Relaxed structures from a DFT study of S at the coincidence interface of Ru(0001) with β-Si3N4(0001)

They can include metastable forms and reference structures, such as a clean host or a free molecule. Learned potentials proposed many of the starting structures, and made any amorphous part.

A periodic cell (N96Ru149SSi72), relaxed in r2SCAN with the first 67 atoms held:
318
Lattice="13.5215 0 0 -6.7608 11.71 0 0 0 24.551" pbc="T T T"
Ru 2.24 0.791 0.638
Ru 4.955 5.45 0.638
Ru -3.128 5.488 0.618
Ru -0.438 5.472 0.638
Ru 6.314 7.772 0.618
Ru -3.189 10.163 0.618
Ru 4.944 0.763 0.735
Ru -0.457 0.888 0.662
Ru -1.814 3.144 0.735
Ru 6.22 3.066 0.662
Ru 9.002 3.11 0.68
Ru 7.588 5.405 0.707
Ru -1.715 7.775 0.707
Ru 0.995 7.759 0.662
Ru 3.627 7.806 0.735
Ru -0.434 10.147 0.68
Ru -5.877 10.243 0.707
Ru 4.95 10.166 0.68
Ru 7.614 0.785 0.839
Ru 10.392 0.82 0.839
Ru 3.578 3.05 0.823
Ru 0.849 3.183 0.823
Ru 2.329 5.48 0.823
Ru -4.508 7.808 0.788
Ru 2.273 10.108 0.839
N 11.282 1.07 21.818
N 2.063 1.39 21.819
N 6.953 1.432 21.818
N 4.525 4.998 21.819
N 0.169 5.326 21.819
N 8.827 5.316 21.804
N -2.257 8.893 21.804
N 2.044 9.211 21.818
N 6.948 9.215 21.804
Si 9.543 3.704 21.879
Si -1.563 5.524 21.944
Si 5.563 6.399 21.944
Si 5.194 9.401 21.879
Si -1.219 10.318 21.879
Si -4.003 11.5 21.944
N 4.497 0.027 22.009
Si 5.221 1.648 21.953
Si -1.186 2.462 21.953
N -2.228 3.9 22.009
Si 2.723 7.603 21.953
N 4.488 7.787 22.009
N 9.013 0.001 23.216
Si 10.805 0.17 23.215
Si 7.971 1.469 23.215
N 8.974 2.833 23.203
N 2.252 3.904 23.213
Si 8.375 6.158 23.232
N -4.508 7.808 23.184
Si -2.761 8.08 23.232
Si 7.904 9.185 23.232
Si 1.502 10.075 23.215
N -0.181 10.261 23.203
N 4.724 10.329 23.203
Si 1.597 2.174 23.281
Si 4.079 4.202 23.281
Si 1.082 5.337 23.281
N -0.166 2.264 23.372
N 4.882 2.631 23.372
N -2.109 6.414 23.38
N 6.606 6.427 23.38
N 2.041 6.818 23.372
N -4.501 10.583 23.38
Ru 10.345 3.932 2.735
Ru 4.987 8.609 2.739
Ru -1.801 10.908 2.737
Ru 0.919 1.549 2.781
Ru 3.6 1.517 2.81
Ru 6.293 1.578 2.788
Ru 11.737 1.587 2.789
Ru 2.258 3.913 2.819
Ru 4.971 3.935 2.779
Ru 7.652 3.899 2.762
Ru -0.488 3.952 2.805
Ru -1.821 6.248 2.841
Ru 9.015 6.213 2.756
Ru 0.884 6.256 2.781
Ru 3.66 6.273 2.809
Ru 6.316 6.281 2.843
Ru -3.114 8.618 2.758
Ru -0.428 8.597 2.764
Ru 2.262 8.575 2.789
Ru 7.63 8.623 2.759
Ru -4.484 10.927 2.845
Ru 6.305 10.955 2.763
Ru 8.995 1.591 2.862
Ru 0.897 10.911 2.861
Ru 3.635 10.946 2.862
Ru -0.447 0.801 4.922
Ru 2.257 0.794 4.913
Ru 4.967 0.79 4.938
Ru 7.646 0.794 4.934
Ru 10.373 0.81 4.926
Ru -1.81 3.146 4.926
Ru 0.898 3.134 4.922
Ru 3.624 3.134 4.929
Ru 6.314 3.138 4.929
Ru 9.017 3.166 4.913
Ru -3.162 5.481 4.916
Ru -0.444 5.495 4.906
Ru 2.262 5.497 4.929
Ru 4.969 5.483 4.913
Ru 7.671 5.476 4.905
Ru -4.501 7.829 4.907
Ru -1.791 7.836 4.904
Ru 0.911 7.828 4.93
Ru 3.617 7.834 4.94
Ru 6.31 7.838 4.924
Ru -5.864 10.168 4.91
Ru -3.136 10.166 4.925
Ru -0.464 10.158 4.927
Ru 2.265 10.153 4.935
Ru 4.984 10.152 4.92
Ru 2.267 3.932 7.043
Ru 10.369 3.936 7.049
Ru 9.026 6.296 7.042
Ru 0.913 1.602 7.084
Ru 3.623 1.608 7.095
Ru 6.32 1.611 7.092
Ru 9.01 1.608 7.063
Ru 11.745 1.582 7.062
Ru -0.4 3.938 7.057
Ru 4.965 3.929 7.091
Ru 7.68 3.932 7.07
Ru -1.783 6.29 7.074
Ru 0.925 6.284 7.093
Ru 3.603 6.27 7.099
Ru 6.328 6.271 7.084
Ru -3.158 8.613 7.05
Ru -0.434 8.628 7.079
Ru 2.248 8.622 7.097
Ru 4.952 8.626 7.083
Ru 7.686 8.608 7.052
Ru 3.62 10.931 7.064
Ru 6.309 10.95 7.066
Ru -4.503 10.953 7.088
Ru -1.777 10.972 7.081
Ru 0.912 10.962 7.093
Ru 10.317 0.775 9.13
Ru -1.738 3.209 9.12
Ru -3.156 5.523 9.139
Ru -0.395 0.779 9.234
Ru 2.26 0.843 9.161
Ru 7.677 0.837 9.216
Ru 4.976 0.886 9.22
Ru 9.021 3.154 9.212
Ru -0.406 5.498 9.164
Ru 4.957 5.48 9.166
Ru 7.737 5.493 9.158
Ru -4.497 7.844 9.243
Ru 3.556 7.818 9.223
Ru -1.806 7.895 9.158
Ru 6.331 7.853 9.154
Ru 7.625 10.139 9.163
Ru -3.127 10.166 9.152
Ru -0.42 10.192 9.228
Ru 4.955 10.193 9.248
Ru 0.918 3.126 9.272
Ru 3.645 3.167 9.267
Ru 6.338 3.194 9.251
Ru 2.241 5.515 9.266
Ru 0.893 7.855 9.267
Ru 2.282 10.202 9.253
S 11.642 1.618 10.743
Ru -1.813 6.299 11.127
Ru 6.372 6.298 11.119
Ru -4.493 10.91 11.105
Ru 10.505 3.971 11.185
Ru 4.919 8.504 11.237
Ru -1.851 11.063 11.23
Ru 9.041 1.599 11.301
Ru 6.464 1.676 11.301
Ru 2.275 3.935 11.268
Ru 7.712 4.038 11.347
Ru 9.072 6.203 11.308
Ru -0.519 8.595 11.335
Ru 7.603 8.649 11.304
Ru -3.099 8.666 11.309
Ru 2.175 8.742 11.307
Ru 0.955 11.048 11.288
Ru 0.991 1.551 11.394
Ru 3.541 1.675 11.404
Ru -0.312 3.97 11.376
Ru 4.977 4.014 11.353
Ru 3.563 6.2 11.366
Ru 0.841 6.255 11.371
Ru 6.427 10.874 11.356
Ru 3.647 11.06 11.362
N 2.114 1.357 13.23
Si -1.23 2.364 13.236
N 4.501 4.991 13.228
N 8.686 5.205 13.212
N 0.149 5.259 13.222
N -2.165 8.727 13.226
N 6.981 9.358 13.245
N 11.234 1.003 13.285
N 6.814 1.319 13.327
Si 5.106 1.504 13.328
Si 9.38 3.612 13.288
N 11.159 3.821 13.3
Si -1.598 5.474 13.277
Si 5.621 6.345 13.285
Si 2.842 7.512 13.337
N 2.131 9.067 13.347
Si 5.269 9.496 13.345
Si -1.165 10.12 13.318
Si -4.047 11.411 13.292
N 4.618 7.837 13.366
N -2.253 11.524 13.364
N 2.235 3.857 14.525
Si 7.907 1.336 14.644
Si 1.539 2.248 14.617
Si 3.976 4.069 14.619
Si 1.192 5.259 14.623
Si 8.278 6.144 14.622
N 9.002 7.755 14.564
Si -2.763 7.909 14.629
Si 7.984 9.2 14.647
Si 1.577 10.016 14.649
N 2.22 11.65 14.6
Si 10.733 0.184 14.665
N -0.217 2.402 14.683
N 4.667 2.451 14.722
N 8.919 2.776 14.717
N -2.074 6.311 14.725
N 6.554 6.331 14.741
N 2.26 6.654 14.733
N -0.175 10.177 14.715
N 4.713 10.296 14.75
N -4.519 10.606 14.75
N 11.246 1.01 16.135
N 2.011 1.396 16.098
N 6.957 1.387 16.127
Si 5.21 1.586 16.148
Si -1.225 2.417 16.121
Si 9.488 3.667 16.115
N 11.252 3.845 16.1
N 4.501 4.898 16.094
N 0.214 5.297 16.098
N 8.775 5.287 16.087
Si -1.549 5.457 16.14
Si 5.533 6.334 16.142
N 4.495 7.764 16.123
N -2.252 8.791 16.08
N 2.026 9.181 16.13
N 6.978 9.204 16.102
Si 5.216 9.384 16.143
Si -1.218 10.23 16.119
Si -4.015 11.497 16.147
N -2.256 11.673 16.115
Si 2.737 7.571 16.151
Si 7.958 1.394 17.547
Si 1.526 2.258 17.534
N 2.243 3.873 17.523
Si 4 4.062 17.54
Si 1.201 5.298 17.541
Si 8.291 6.159 17.521
N 9.008 7.775 17.518
Si -2.756 7.957 17.526
Si 7.969 9.204 17.536
Si 1.531 10.058 17.544
N 2.241 11.676 17.548
Si 10.76 0.159 17.556
N -0.232 2.429 17.565
N 4.729 2.454 17.583
N 8.986 2.836 17.56
N -2.024 6.345 17.571
N 6.529 6.327 17.575
N 2.231 6.733 17.591
N -0.232 10.229 17.553
N 4.735 10.257 17.57
N -4.526 10.649 17.584
N 11.282 1.016 18.986
N 2.008 1.403 18.983
N 6.974 1.433 18.989
Si 5.214 1.601 19.031
Si -1.213 2.456 19.017
Si 9.507 3.695 18.988
N 11.265 3.884 19.026
N 4.514 4.919 18.979
N 0.216 5.328 18.986
N 8.773 5.306 18.967
Si -1.544 5.498 19.022
Si 5.544 6.357 19.02
Si 2.742 7.593 19.03
N 4.502 7.782 19.035
N -2.245 8.819 18.96
N 2.005 9.2 18.988
N 6.98 9.231 18.975
Si 5.217 9.398 19.002
Si -1.221 10.265 18.988
Si -4.018 11.505 19.023
N -2.263 11.694 19.032
Si 10.773 0.172 20.414
Si 7.974 1.428 20.411
Si 1.534 2.277 20.414
N 9.016 2.858 20.424
N 2.25 3.895 20.442
Si 4.008 4.086 20.42
Si 1.206 5.321 20.419
Si 8.295 6.185 20.392
N 9.013 7.798 20.419
Si -2.754 7.983 20.398
Si 7.976 9.225 20.4
Si 1.524 10.084 20.407
N -0.235 10.271 20.418
N 4.729 10.264 20.423
N 2.25 11.701 20.445
N -0.22 2.454 20.465
N 4.732 2.478 20.471
N -2.032 6.372 20.464
N 6.538 6.363 20.464
N 2.237 6.752 20.477
N -4.515 10.657 20.472

A slab (N96Ru150SSi72), relaxed in r2SCAN with the first 67 atoms held:
319
Lattice="13.5215 0 0 -6.7608 11.71 0 0 0 35.77" pbc="T T F"
N 11.282 1.07 15.294
N 2.063 1.39 15.295
N 6.953 1.432 15.294
N 4.525 4.998 15.295
N 0.169 5.326 15.295
N 8.827 5.316 15.28
N -2.257 8.893 15.28
N 2.044 9.211 15.294
N 6.948 9.215 15.28
Si 5.221 1.648 15.429
Si -1.186 2.462 15.429
Si 9.543 3.704 15.356
Si -1.563 5.524 15.421
Si 5.563 6.399 15.421
Si 2.723 7.604 15.429
Si 5.194 9.401 15.356
Si -1.219 10.318 15.356
Si -4.003 11.5 15.421
N 4.496 0.027 15.486
N -2.228 3.9 15.486
N 4.488 7.787 15.486
N 9.013 0.001 16.692
Si 10.805 0.17 16.692
Si 7.971 1.469 16.692
N 8.974 2.833 16.679
N 2.252 3.904 16.69
Si 8.375 6.158 16.708
N -4.508 7.808 16.66
Si -2.761 8.08 16.708
Si 7.904 9.185 16.708
Si 1.502 10.075 16.692
N -0.181 10.261 16.679
N 4.724 10.329 16.679
Si 1.597 2.174 16.758
N -0.166 2.264 16.848
N 4.882 2.631 16.848
Si 4.079 4.202 16.758
Si 1.082 5.337 16.758
N 2.041 6.818 16.848
N -2.109 6.414 16.856
N 6.606 6.427 16.856
N -4.501 10.583 16.856
Ru -3.128 5.488 18.645
Ru 6.313 7.772 18.645
Ru -3.189 10.163 18.645
Ru 2.24 0.791 18.666
Ru -0.457 0.888 18.69
Ru 6.22 3.066 18.69
Ru 9.002 3.11 18.708
Ru 4.955 5.45 18.666
Ru 7.588 5.405 18.734
Ru -0.438 5.472 18.666
Ru -1.716 7.775 18.734
Ru 0.995 7.76 18.69
Ru -0.434 10.147 18.708
Ru -5.877 10.243 18.734
Ru 4.95 10.166 18.708
Ru 4.944 0.763 18.763
Ru 3.578 3.05 18.85
Ru -1.814 3.144 18.763
Ru 0.849 3.183 18.85
Ru 2.329 5.48 18.85
Ru -4.508 7.808 18.815
Ru 3.627 7.806 18.763
Ru 7.614 0.785 18.866
Ru 10.392 0.82 18.866
Ru 2.272 10.108 18.866
N 4.504 0.002 6.499
N -2.253 3.906 6.499
N 4.506 7.806 6.499
N 11.256 1.064 6.699
N 2.05 1.436 6.705
N 6.972 1.413 6.699
N 4.492 4.963 6.705
N 0.216 5.314 6.705
N 8.81 5.338 6.693
N -2.268 8.867 6.694
N 2.051 9.238 6.699
N 6.976 9.219 6.694
Si 2.809 0.046 6.944
Si 5.39 1.449 6.945
Si 12.079 2.415 6.945
Si 9.57 3.949 6.933
Si -1.367 5.352 6.944
Si 5.316 6.315 6.944
Si 2.81 7.849 6.945
Si 5.393 9.256 6.933
Si -1.444 10.22 6.933
Si 10.762 0.187 8.049
Si 7.977 1.423 8.049
Si 8.298 6.202 8.045
Si -2.76 7.992 8.045
Si 7.98 9.23 8.045
Si 1.539 10.103 8.049
N 9.013 0.001 8.076
Si 1.538 2.298 8.057
N 9.059 2.851 8.139
N 2.252 3.905 8.085
Si 4.001 4.089 8.057
Si 1.219 5.327 8.057
N -4.508 7.808 8.07
N 4.697 10.246 8.139
N -0.238 10.326 8.139
N 4.696 2.439 8.154
N -0.238 2.521 8.154
N -2.063 6.343 8.15
N 6.522 6.423 8.15
N 2.3 6.753 8.154
N -4.462 10.658 8.15
N 4.505 0.001 9.552
N 11.294 1.003 9.568
N 1.978 1.429 9.575
N 7.005 1.476 9.568
Si 5.248 1.623 9.623
Si -1.221 2.451 9.623
Si 9.491 3.737 9.606
N -2.255 3.905 9.552
N 4.534 4.905 9.575
N 8.739 5.332 9.562
N 0.245 5.38 9.575
Si -1.512 5.526 9.62
Si 5.539 6.354 9.62
Si 2.731 7.639 9.623
N 4.507 7.807 9.552
N -2.228 8.808 9.562
N 1.98 9.235 9.568
N 7.007 9.283 9.562
Si 5.249 9.43 9.606
Si -1.222 10.257 9.606
Si -4.031 11.544 9.62
N 9.013 0.001 11.018
Si 10.769 0.186 11.004
Si 7.976 1.429 11.004
Si 1.534 2.293 11.013
N -0.229 2.47 11.049
N 4.736 2.473 11.049
N 9.012 2.868 11.026
N 2.252 3.905 11.024
Si 4.007 4.088 11.013
Si 1.216 5.333 11.013
Si 8.294 6.198 10.998
N -2.024 6.376 11.046
N 6.531 6.372 11.046
N 2.251 6.771 11.049
N -4.508 7.808 11.004
Si -2.754 7.99 10.998
Si 7.979 9.236 10.998
Si 1.534 10.099 11.005
N -0.229 10.277 11.026
N 4.736 10.279 11.026
N -4.511 10.675 11.046
N 11.289 1.031 12.45
N 6.984 1.457 12.45
N 8.771 5.327 12.44
N -2.239 8.838 12.44
N 2.007 9.226 12.45
N 6.986 9.258 12.44
N 4.503 0.003 12.497
N 2.009 1.422 12.458
Si 5.223 1.619 12.5
Si -1.212 2.475 12.5
Si 9.512 3.72 12.467
N -2.252 3.906 12.497
N 4.524 4.935 12.458
N 0.224 5.357 12.458
Si -1.535 5.52 12.496
Si 5.546 6.377 12.496
Si 2.747 7.62 12.5
N 4.506 7.804 12.497
Si 5.224 9.419 12.467
Si -1.218 10.284 12.467
Si -4.014 11.527 12.496
N 9.013 0.001 13.916
Si 10.776 0.182 13.882
Si 7.975 1.437 13.882
Si 1.538 2.287 13.895
N -0.219 2.464 13.943
N 4.735 2.485 13.943
N 9.019 2.868 13.894
N 2.252 3.905 13.923
Si 4.011 4.094 13.895
Si 1.209 5.333 13.895
Si 8.296 6.196 13.872
N -2.031 6.381 13.939
N 6.539 6.376 13.939
N 2.241 6.765 13.943
N -4.508 7.808 13.895
Si -2.754 7.993 13.872
Si 7.975 9.235 13.872
Si 1.528 10.094 13.882
N -0.233 10.283 13.894
N 4.732 10.273 13.893
N -4.511 10.667 13.939
Ru 0.914 1.539 20.813
Ru 3.589 1.503 20.83
Ru 6.286 1.565 20.814
Ru 11.732 1.576 20.82
Ru -0.495 3.943 20.827
Ru 4.969 3.926 20.808
Ru 7.648 3.888 20.796
Ru 10.34 3.919 20.77
Ru 0.873 6.242 20.806
Ru 9.008 6.202 20.79
Ru 3.661 6.261 20.828
Ru -3.117 8.603 20.791
Ru -0.434 8.584 20.794
Ru 2.26 8.562 20.817
Ru 4.986 8.6 20.77
Ru 7.626 8.61 20.791
Ru -1.807 10.896 20.767
Ru 6.304 10.944 20.798
Ru 8.991 1.58 20.888
Ru 2.252 3.901 20.855
Ru -1.828 6.234 20.87
Ru 6.312 6.27 20.873
Ru -4.489 10.911 20.868
Ru 0.894 10.898 20.887
Ru 3.634 10.936 20.889
Ru 2.249 0.775 22.948
Ru 13.065 0.783 22.946
Ru 3.617 3.111 22.95
Ru -0.456 5.473 22.944
Ru 2.257 5.482 22.946
Ru 4.962 5.466 22.945
Ru 7.665 5.462 22.941
Ru 10.347 5.459 22.945
Ru -1.802 7.81 22.939
Ru 6.311 7.825 22.948
Ru -3.143 10.139 22.946
Ru 7.655 10.148 22.945
Ru 4.961 0.766 22.963
Ru 7.646 0.778 22.957
Ru 10.367 0.799 22.962
Ru 0.886 3.117 22.954
Ru 6.306 3.117 22.954
Ru 9.012 3.144 22.955
Ru 11.698 3.128 22.968
Ru 0.907 7.808 22.952
Ru 3.617 7.818 22.963
Ru 9.011 7.807 22.957
Ru -0.471 10.139 22.953
Ru 2.264 10.14 22.957
Ru 4.977 10.138 22.959
Ru 0.902 1.56 25.115
Ru 3.598 1.557 25.115
Ru 6.306 1.562 25.113
Ru 9.014 1.559 25.12
Ru 11.724 1.56 25.119
Ru -0.452 3.904 25.093
Ru 2.249 3.899 25.095
Ru 4.954 3.904 25.113
Ru 7.658 3.905 25.109
Ru 10.364 3.904 25.118
Ru -1.807 6.243 25.112
Ru 0.899 6.24 25.108
Ru 3.606 6.24 25.109
Ru 6.31 6.246 25.116
Ru 9.009 6.242 25.102
Ru -3.155 8.583 25.099
Ru -0.453 8.583 25.103
Ru 2.251 8.579 25.111
Ru 4.96 8.59 25.119
Ru 7.661 8.59 25.108
Ru -4.507 10.922 25.102
Ru -1.806 10.922 25.109
Ru 0.901 10.925 25.112
Ru 3.605 10.926 25.102
Ru 6.312 10.929 25.113
Ru -0.449 0.777 27.23
Ru 2.252 0.78 27.243
Ru 4.957 0.776 27.248
Ru 7.659 0.777 27.238
Ru 10.366 0.78 27.247
Ru 0.898 3.118 27.248
Ru 3.605 3.118 27.236
Ru 9.009 3.122 27.237
Ru -0.453 5.466 27.234
Ru 2.254 5.463 27.238
Ru 4.954 5.462 27.238
Ru 7.664 5.464 27.242
Ru 10.361 5.465 27.24
Ru -1.806 7.805 27.236
Ru 0.897 7.802 27.245
Ru 3.606 7.801 27.249
Ru 6.311 7.803 27.239
Ru -3.152 10.139 27.239
Ru -0.452 10.143 27.237
Ru 2.247 10.142 27.238
Ru 4.962 10.147 27.248
Ru 7.658 10.143 27.246
Ru 6.307 3.119 27.25
Ru 11.715 3.118 27.257
Ru 9.013 7.801 27.25
Ru 3.6 1.558 29.29
Ru 6.309 1.558 29.288
Ru 9.017 1.559 29.29
Ru 11.631 1.606 29.349
Ru 2.254 3.894 29.284
Ru 4.96 3.901 29.288
Ru 7.654 3.904 29.287
Ru 10.361 3.896 29.291
Ru -0.454 3.958 29.28
Ru -1.806 6.238 29.29
Ru 0.907 6.237 29.285
Ru 3.603 6.245 29.289
Ru 6.307 6.23 29.294
Ru 9.013 6.245 29.29
Ru -3.16 8.579 29.287
Ru -0.454 8.586 29.284
Ru 2.254 8.577 29.284
Ru 4.964 8.585 29.292
Ru 7.655 8.584 29.293
Ru -4.462 10.9 29.285
Ru -1.807 10.929 29.286
Ru 0.903 10.931 29.287
Ru 3.556 10.901 29.282
Ru 0.987 1.608 29.351
Ru 6.311 10.825 29.352
S 13.068 0.775 30.943

A slab (N96Ru150SSi72), relaxed in r2SCAN with the first 67 atoms held:
319
Lattice="13.5215 0 0 -6.7608 11.71 0 0 0 35.77" pbc="T T F"
N 11.282 1.07 15.294
N 2.063 1.39 15.295
N 6.953 1.432 15.294
N 4.525 4.998 15.295
N 0.169 5.326 15.295
N 8.827 5.316 15.28
N -2.257 8.893 15.28
N 2.044 9.211 15.294
N 6.948 9.215 15.28
Si 5.221 1.648 15.429
Si -1.186 2.462 15.429
Si 9.543 3.704 15.356
Si -1.563 5.524 15.421
Si 5.563 6.399 15.421
Si 2.723 7.604 15.429
Si 5.194 9.401 15.356
Si -1.219 10.318 15.356
Si -4.003 11.5 15.421
N 4.496 0.027 15.486
N -2.228 3.9 15.486
N 4.488 7.787 15.486
N 9.013 0.001 16.692
Si 10.805 0.17 16.692
Si 7.971 1.469 16.692
N 8.974 2.833 16.679
N 2.252 3.904 16.69
Si 8.375 6.158 16.708
N -4.508 7.808 16.66
Si -2.761 8.08 16.708
Si 7.904 9.185 16.708
Si 1.502 10.075 16.692
N -0.181 10.261 16.679
N 4.724 10.329 16.679
Si 1.597 2.174 16.758
N -0.166 2.264 16.848
N 4.882 2.631 16.848
Si 4.079 4.202 16.758
Si 1.082 5.337 16.758
N 2.041 6.818 16.848
N -2.109 6.414 16.856
N 6.606 6.427 16.856
N -4.501 10.583 16.856
Ru -3.128 5.488 18.645
Ru 6.313 7.772 18.645
Ru -3.189 10.163 18.645
Ru 2.24 0.791 18.666
Ru -0.457 0.888 18.69
Ru 6.22 3.066 18.69
Ru 9.002 3.11 18.708
Ru 4.955 5.45 18.666
Ru 7.588 5.405 18.734
Ru -0.438 5.472 18.666
Ru -1.716 7.775 18.734
Ru 0.995 7.76 18.69
Ru -0.434 10.147 18.708
Ru -5.877 10.243 18.734
Ru 4.95 10.166 18.708
Ru 4.944 0.763 18.763
Ru 3.578 3.05 18.85
Ru -1.814 3.144 18.763
Ru 0.849 3.183 18.85
Ru 2.329 5.48 18.85
Ru -4.508 7.808 18.815
Ru 3.627 7.806 18.763
Ru 7.614 0.785 18.866
Ru 10.392 0.82 18.866
Ru 2.272 10.108 18.866
N 4.504 0.002 6.499
N -2.253 3.906 6.499
N 4.506 7.806 6.499
N 11.256 1.064 6.699
N 2.05 1.436 6.705
N 6.972 1.412 6.699
N 4.492 4.963 6.705
N 0.216 5.314 6.705
N 8.81 5.338 6.694
N -2.268 8.867 6.694
N 2.051 9.238 6.699
N 6.976 9.219 6.694
Si 2.809 0.046 6.944
Si 5.39 1.449 6.945
Si 12.079 2.415 6.945
Si 9.57 3.949 6.933
Si -1.367 5.352 6.944
Si 5.316 6.315 6.944
Si 2.81 7.849 6.945
Si 5.393 9.256 6.933
Si -1.444 10.219 6.933
Si 10.762 0.187 8.048
Si 7.977 1.423 8.049
Si 8.298 6.202 8.045
Si -2.76 7.992 8.045
Si 7.98 9.23 8.045
Si 1.539 10.103 8.049
N 9.013 0.001 8.076
Si 1.538 2.298 8.057
N 9.059 2.851 8.139
N 2.252 3.905 8.085
Si 4.001 4.089 8.057
Si 1.219 5.326 8.057
N -4.508 7.808 8.07
N 4.697 10.246 8.139
N -0.238 10.326 8.139
N 4.696 2.439 8.154
N -0.238 2.521 8.154
N -2.063 6.343 8.15
N 6.522 6.423 8.15
N 2.3 6.753 8.154
N -4.462 10.658 8.15
N 4.505 0.001 9.552
N 11.294 1.003 9.568
N 1.978 1.429 9.575
N 7.005 1.476 9.568
Si 5.248 1.623 9.623
Si -1.221 2.451 9.623
Si 9.491 3.737 9.606
N -2.255 3.905 9.552
N 4.533 4.905 9.575
N 8.739 5.332 9.562
N 0.246 5.38 9.575
Si -1.512 5.526 9.62
Si 5.539 6.354 9.62
Si 2.731 7.639 9.623
N 4.507 7.807 9.552
N -2.228 8.808 9.562
N 1.98 9.235 9.568
N 7.007 9.283 9.562
Si 5.249 9.43 9.606
Si -1.222 10.257 9.606
Si -4.031 11.544 9.62
N 9.013 0.001 11.018
Si 10.769 0.186 11.004
Si 7.976 1.429 11.004
Si 1.534 2.293 11.013
N -0.229 2.47 11.049
N 4.736 2.473 11.049
N 9.012 2.868 11.026
N 2.252 3.905 11.024
Si 4.007 4.088 11.013
Si 1.216 5.333 11.013
Si 8.294 6.198 10.998
N -2.024 6.376 11.046
N 6.531 6.372 11.046
N 2.251 6.771 11.049
N -4.508 7.808 11.004
Si -2.754 7.99 10.998
Si 7.979 9.236 10.998
Si 1.534 10.099 11.004
N -0.229 10.277 11.026
N 4.736 10.279 11.026
N -4.511 10.675 11.046
N 11.289 1.031 12.449
N 6.984 1.457 12.449
N 8.771 5.327 12.44
N -2.239 8.838 12.44
N 2.007 9.226 12.449
N 6.986 9.258 12.44
N 4.503 0.003 12.496
N 2.009 1.422 12.458
Si 5.223 1.619 12.5
Si -1.212 2.475 12.5
Si 9.512 3.72 12.467
N -2.252 3.906 12.496
N 4.524 4.935 12.458
N 0.224 5.357 12.458
Si -1.535 5.52 12.496
Si 5.546 6.377 12.496
Si 2.747 7.62 12.5
N 4.506 7.804 12.496
Si 5.224 9.419 12.467
Si -1.218 10.284 12.467
Si -4.014 11.527 12.496
N 9.013 0.001 13.916
Si 10.776 0.182 13.882
Si 7.975 1.437 13.882
Si 1.538 2.287 13.895
N -0.219 2.464 13.943
N 4.736 2.485 13.943
N 9.019 2.868 13.893
N 2.252 3.905 13.923
Si 4.011 4.094 13.895
Si 1.209 5.333 13.895
Si 8.296 6.196 13.872
N -2.031 6.381 13.939
N 6.539 6.376 13.939
N 2.241 6.765 13.943
N -4.508 7.808 13.895
Si -2.753 7.993 13.872
Si 7.975 9.235 13.872
Si 1.528 10.094 13.882
N -0.233 10.283 13.894
N 4.732 10.273 13.893
N -4.511 10.667 13.939
Ru 0.914 1.538 20.809
Ru 3.591 1.502 20.829
Ru 6.285 1.565 20.816
Ru 11.733 1.575 20.816
Ru -0.496 3.942 20.828
Ru 4.968 3.924 20.808
Ru 7.648 3.886 20.794
Ru 10.34 3.919 20.769
Ru 0.873 6.242 20.806
Ru 9.008 6.203 20.791
Ru 3.661 6.261 20.829
Ru -3.118 8.603 20.79
Ru -0.434 8.584 20.794
Ru 2.259 8.562 20.816
Ru 4.986 8.599 20.769
Ru 7.627 8.608 20.79
Ru -1.807 10.896 20.767
Ru 6.306 10.946 20.796
Ru 8.991 1.58 20.889
Ru 2.252 3.901 20.854
Ru -1.828 6.234 20.871
Ru 6.312 6.27 20.872
Ru -4.49 10.913 20.874
Ru 0.894 10.898 20.888
Ru 3.634 10.936 20.889
Ru 2.244 0.771 22.947
Ru 0.883 3.116 22.949
Ru -0.457 5.471 22.943
Ru 2.256 5.482 22.946
Ru 4.965 5.464 22.945
Ru 7.665 5.46 22.939
Ru 10.348 5.458 22.946
Ru -1.802 7.81 22.939
Ru 6.311 7.824 22.949
Ru -3.146 10.14 22.947
Ru 7.656 10.152 22.944
Ru 4.961 0.763 22.967
Ru 7.645 0.777 22.959
Ru 10.37 0.795 22.959
Ru 13.069 0.781 22.957
Ru 3.617 3.11 22.95
Ru 6.307 3.117 22.953
Ru 9.012 3.145 22.953
Ru 11.701 3.127 22.965
Ru 0.906 7.808 22.953
Ru 3.616 7.818 22.963
Ru 9.012 7.807 22.961
Ru -0.47 10.137 22.953
Ru 2.264 10.139 22.956
Ru 4.979 10.141 22.955
Ru 0.904 1.561 25.128
Ru 3.601 1.557 25.111
Ru 6.304 1.561 25.115
Ru 9.014 1.559 25.114
Ru 11.722 1.558 25.116
Ru -0.453 3.9 25.105
Ru 2.255 3.898 25.084
Ru 4.952 3.901 25.111
Ru 7.658 3.902 25.106
Ru 10.363 3.904 25.112
Ru -1.807 6.243 25.111
Ru 0.899 6.239 25.11
Ru 3.605 6.239 25.105
Ru 6.311 6.247 25.115
Ru 9.01 6.243 25.103
Ru -3.157 8.582 25.097
Ru -0.453 8.581 25.106
Ru 2.251 8.578 25.113
Ru 4.964 8.585 25.109
Ru 7.661 8.586 25.105
Ru -4.506 10.922 25.133
Ru -1.807 10.924 25.108
Ru 0.901 10.923 25.111
Ru 3.605 10.929 25.111
Ru 6.31 10.926 25.126
Ru 2.258 0.779 27.244
Ru 7.661 0.775 27.238
Ru 10.365 0.772 27.246
Ru 0.9 3.137 27.221
Ru 3.6 3.119 27.246
Ru 6.31 3.121 27.246
Ru 9.008 3.121 27.239
Ru -0.456 5.46 27.238
Ru 2.257 5.46 27.242
Ru 4.955 5.461 27.233
Ru 7.663 5.459 27.237
Ru 10.364 5.462 27.238
Ru -1.809 7.799 27.242
Ru 0.898 7.8 27.245
Ru 6.306 7.805 27.247
Ru -3.141 10.131 27.219
Ru -0.45 10.145 27.242
Ru 2.25 10.146 27.243
Ru 4.943 10.136 27.222
Ru 7.664 10.135 27.246
Ru 4.955 0.77 27.256
Ru 13.066 0.781 27.253
Ru -1.801 3.122 27.255
Ru -4.505 7.804 27.258
Ru 3.608 7.798 27.253
Ru 0.896 1.537 29.333
Ru 3.647 1.583 29.293
Ru 6.306 1.558 29.288
Ru 9.016 1.556 29.29
Ru 11.676 1.584 29.291
Ru -0.456 3.905 29.284
Ru 2.256 3.905 29.277
Ru 4.953 3.891 29.288
Ru 7.661 3.902 29.284
Ru 10.364 3.895 29.287
Ru -1.804 6.238 29.295
Ru 0.904 6.243 29.285
Ru 3.606 6.239 29.291
Ru 6.31 6.241 29.293
Ru 9.009 6.242 29.289
Ru 7.658 8.531 29.294
Ru -3.152 8.58 29.287
Ru -0.452 8.581 29.283
Ru 2.248 8.576 29.284
Ru 4.954 8.579 29.286
Ru -4.521 10.932 29.342
Ru -1.798 10.919 29.284
Ru 0.902 10.928 29.291
Ru 3.594 10.922 29.284
Ru 6.331 10.932 29.328
S -5.861 11.704 31.076
